Relaxed structures from a DFT study of Si at the (11-24)[1-100] symmetric tilt grain boundary in hcp Ru

They can include metastable forms and reference structures, such as a clean host or a free molecule. Learned potentials proposed many of the starting structures, and made any amorphous part.

A bicrystal and its third vector (Ru120Si), relaxed in r2SCAN:
121
Lattice="4.6836 -6.8859 0.0001 4.6836 6.8859 -0.0001 -0.0002 -0.0004 25.9064" pbc="T T T"
Ru 4.287 -2.732 0
Ru 2.735 0.71 0
Ru 7.421 0.708 0
Ru 4.29 4.153 0
Ru 5.076 -5.185 1.161
Ru 1.949 -1.74 1.162
Ru 6.632 -1.74 1.161
Ru 5.075 1.701 1.162
Ru 4.276 -0.722 1.778
Ru 2.749 2.722 1.775
Ru 7.432 2.721 1.775
Ru 4.276 6.163 1.781
Ru 5.042 -3.059 2.617
Ru 1.983 0.385 2.619
Ru 6.666 0.385 2.617
Ru 5.042 3.828 2.616
Ru 4.253 -5.44 3.556
Ru 2.77 -1.997 3.558
Ru 7.454 -1.999 3.558
Ru 4.253 1.445 3.558
Ru 5.071 -0.933 4.333
Ru 1.952 2.51 4.332
Ru 6.635 2.511 4.332
Ru 5.07 5.952 4.337
Ru 4.3 -3.32 5.187
Ru 2.721 0.125 5.188
Ru 7.41 0.123 5.19
Ru 4.3 3.567 5.192
Ru 5.078 -5.696 6.007
Ru 1.946 -2.249 6.011
Ru 6.629 -2.248 6.008
Ru 5.079 1.19 6.003
Ru 4.289 -1.2 6.87
Ru 2.731 2.248 6.868
Ru 7.423 2.242 6.869
Ru 4.287 5.68 6.883
Ru 5.063 -3.579 7.688
Ru 1.959 -0.132 7.705
Ru 6.642 -0.129 7.696
Ru 5.068 3.311 7.698
Ru 4.291 -5.966 8.547
Ru 4.284 0.922 8.509
Ru 2.733 -2.501 8.554
Ru 7.408 -2.514 8.558
Ru 5.096 -1.452 9.329
Ru 1.905 1.987 9.311
Ru 6.638 2.024 9.314
Ru 5.103 5.428 9.347
Ru 4.32 -3.863 10.262
Ru 2.699 -0.395 10.28
Ru 7.399 -0.379 10.281
Ru 4.314 3.058 10.261
Ru 5.128 0.702 10.94
Ru 5.081 -6.195 11.093
Ru 1.92 -2.742 11.13
Ru 6.608 -2.709 11.11
Ru 4.283 -1.796 11.743
Ru 2.647 1.808 11.736
Ru 7.422 1.735 11.774
Ru 4.27 5.156 11.771
Ru 5.051 -4.177 12.953
Ru 1.919 -0.735 12.954
Ru 6.622 -0.727 12.954
Si 4.125 0.325 12.953
Ru 5.104 2.738 12.953
Ru 7.421 1.734 14.133
Ru 4.268 5.153 14.136
Ru 4.282 -1.797 14.164
Ru 2.646 1.805 14.171
Ru 5.08 -6.197 14.813
Ru 1.919 -2.743 14.777
Ru 6.606 -2.71 14.796
Ru 5.127 0.701 14.966
Ru 4.32 -3.865 15.645
Ru 2.698 -0.397 15.628
Ru 7.397 -0.381 15.626
Ru 4.313 3.056 15.645
Ru 5.096 -1.454 16.578
Ru 1.904 1.985 16.596
Ru 6.637 2.022 16.592
Ru 5.102 5.426 16.56
Ru 7.408 -2.516 17.349
Ru 4.29 -5.968 17.36
Ru 2.733 -2.503 17.352
Ru 4.283 0.921 17.398
Ru 5.062 -3.581 18.219
Ru 1.959 -0.134 18.202
Ru 6.642 -0.13 18.211
Ru 5.068 3.309 18.209
Ru 4.289 -1.202 19.037
Ru 2.731 2.246 19.04
Ru 7.423 2.24 19.038
Ru 4.287 5.678 19.024
Ru 5.078 -5.697 19.9
Ru 1.947 -2.251 19.896
Ru 6.629 -2.25 19.898
Ru 5.08 1.189 19.904
Ru 4.3 -3.322 20.72
Ru 2.721 0.123 20.718
Ru 7.41 0.121 20.717
Ru 4.301 3.565 20.715
Ru 5.071 -0.935 21.573
Ru 1.953 2.508 21.575
Ru 6.635 2.51 21.575
Ru 5.071 5.951 21.57
Ru 2.77 -1.999 22.349
Ru 7.454 -2 22.349
Ru 4.253 1.443 22.349
Ru 4.253 -5.441 22.351
Ru 5.042 -3.06 23.29
Ru 1.983 0.384 23.288
Ru 6.667 0.383 23.289
Ru 5.043 3.827 23.291
Ru 4.277 -0.723 24.129
Ru 2.75 2.72 24.131
Ru 7.433 2.719 24.132
Ru 4.277 6.162 24.126
Ru 5.077 -5.186 24.745
Ru 1.951 -1.742 24.745
Ru 6.633 -1.742 24.745
Ru 5.076 1.701 24.745

A bicrystal and its third vector (Ru60Si), relaxed in r2SCAN:
61
Lattice="4.6836 0 0 0 6.8859 0.0001 0.0001 0.0002 26.0336" pbc="T T T"
Ru 2.737 0.71 0.001
Ru 4.29 4.156 0.001
Ru 0.394 1.703 1.162
Ru 1.95 5.148 1.162
Ru 2.748 2.722 1.771
Ru 4.279 6.166 1.78
Ru 1.984 0.385 2.621
Ru 0.359 3.828 2.617
Ru 4.253 1.451 3.553
Ru 2.77 4.893 3.556
Ru 1.953 2.515 4.328
Ru 0.388 5.956 4.336
Ru 2.725 0.127 5.187
Ru 4.3 3.569 5.188
Ru 0.397 1.19 6.004
Ru 1.947 4.641 6.014
Ru 2.733 2.251 6.859
Ru 4.29 5.685 6.873
Ru 0.384 3.309 7.689
Ru 1.961 6.76 7.704
Ru 4.283 0.922 8.514
Ru 2.729 4.389 8.558
Ru 1.94 2.02 9.306
Ru 0.407 5.431 9.351
Ru 4.314 3.041 10.245
Ru 2.713 6.515 10.281
Ru 0.437 0.683 10.954
Ru 1.913 4.173 11.131
Ru 2.664 1.814 11.781
Ru 4.268 5.087 11.783
Si 4.156 0.338 13.017
Ru 0.411 2.757 13.018
Ru 1.939 6.13 13.017
Ru 2.664 1.814 14.253
Ru 4.269 5.087 14.252
Ru 1.914 4.173 14.903
Ru 0.437 0.684 15.081
Ru 4.315 3.041 15.79
Ru 2.714 6.515 15.754
Ru 1.941 2.02 16.729
Ru 0.408 5.432 16.684
Ru 4.283 0.922 17.52
Ru 2.73 4.389 17.477
Ru 0.384 3.309 18.346
Ru 1.961 6.76 18.33
Ru 2.734 2.251 19.175
Ru 4.291 5.686 19.162
Ru 0.397 1.19 20.03
Ru 1.947 4.641 20.021
Ru 2.725 0.127 20.847
Ru 4.301 3.57 20.846
Ru 1.953 2.516 21.707
Ru 0.388 5.956 21.698
Ru 4.254 1.451 22.482
Ru 2.77 4.893 22.479
Ru 1.984 0.386 23.414
Ru 0.359 3.828 23.417
Ru 2.748 2.723 24.263
Ru 4.279 6.166 24.254
Ru 0.394 1.703 24.873
Ru 1.95 5.148 24.873
